Relaxed structures from a DFT study of a free-standing 3.05 nm thick (10-10) film of Ru (P63/mmc); 26 atomic layers, both faces Ru-terminated and cut 0.78 Å above the next layer

They can include metastable forms, forms that only their symmetry keeps from distorting, and reference structures, such as a clean host or a free molecule. Many lattices were held, and may come from another functional.

A film (26 Ru atoms), relaxed in PBEsol:
26
Lattice="2.7087 0 0 0 4.2646 0 0 0 43.9" pbc="T T F"
Ru 1.354 1.066 7.743
Ru 0 3.198 8.399
Ru 0 1.066 9.942
Ru 1.354 3.198 10.702
Ru 1.354 1.066 12.281
Ru 0 3.198 13.046
Ru 0 1.066 14.6
Ru 1.354 3.198 15.368
Ru 1.354 1.066 16.915
Ru 0 3.198 17.686
Ru 0 1.066 19.242
Ru 1.354 3.198 20.015
Ru 1.354 1.066 21.565
Ru 0 3.198 22.335
Ru 0 1.066 23.885
Ru 1.354 3.198 24.658
Ru 1.354 1.066 26.214
Ru 0 3.198 26.985
Ru 0 1.066 28.532
Ru 1.354 3.198 29.3
Ru 1.354 1.066 30.854
Ru 0 3.198 31.619
Ru 0 1.066 33.198
Ru 1.354 3.198 33.958
Ru 1.354 1.066 35.501
Ru 0 3.198 36.157

A film (26 Ru atoms), relaxed in r2SCAN:
26
Lattice="2.7087 0 0 0 4.2646 0 0 0 43.9" pbc="T T F"
Ru 1.354 1.066 7.59
Ru 0 3.198 8.275
Ru 0 1.066 9.82
Ru 1.354 3.198 10.599
Ru 1.354 1.066 12.183
Ru 0 3.198 12.963
Ru 0 1.066 14.526
Ru 1.354 3.198 15.308
Ru 1.354 1.066 16.863
Ru 0 3.198 17.649
Ru 0 1.066 19.215
Ru 1.354 3.198 19.999
Ru 1.354 1.066 21.558
Ru 0 3.198 22.342
Ru 0 1.066 23.901
Ru 1.354 3.198 24.685
Ru 1.354 1.066 26.251
Ru 0 3.198 27.037
Ru 0 1.066 28.592
Ru 1.354 3.198 29.374
Ru 1.354 1.066 30.937
Ru 0 3.198 31.717
Ru 0 1.066 33.301
Ru 1.354 3.198 34.08
Ru 1.354 1.066 35.625
Ru 0 3.198 36.31

A film (26 Ru atoms, net moment 1 μB), relaxed in r2SCAN:
26
Lattice="2.7087 0 0 0 4.2646 0 0 0 43.9" pbc="T T F"
Ru 1.354 1.066 7.591
Ru 0 3.198 8.277
Ru 0 1.066 9.821
Ru 1.354 3.198 10.596
Ru 1.354 1.066 12.183
Ru 0 3.198 12.963
Ru 0 1.066 14.525
Ru 1.354 3.198 15.307
Ru 1.354 1.066 16.864
Ru 0 3.198 17.649
Ru 0 1.066 19.215
Ru 1.354 3.198 19.998
Ru 1.354 1.066 21.558
Ru 0 3.198 22.342
Ru 0 1.066 23.902
Ru 1.354 3.198 24.685
Ru 1.354 1.066 26.251
Ru 0 3.198 27.036
Ru 0 1.066 28.593
Ru 1.354 3.198 29.375
Ru 1.354 1.066 30.937
Ru 0 3.198 31.717
Ru 0 1.066 33.304
Ru 1.354 3.198 34.079
Ru 1.354 1.066 35.623
Ru 0 3.198 36.309
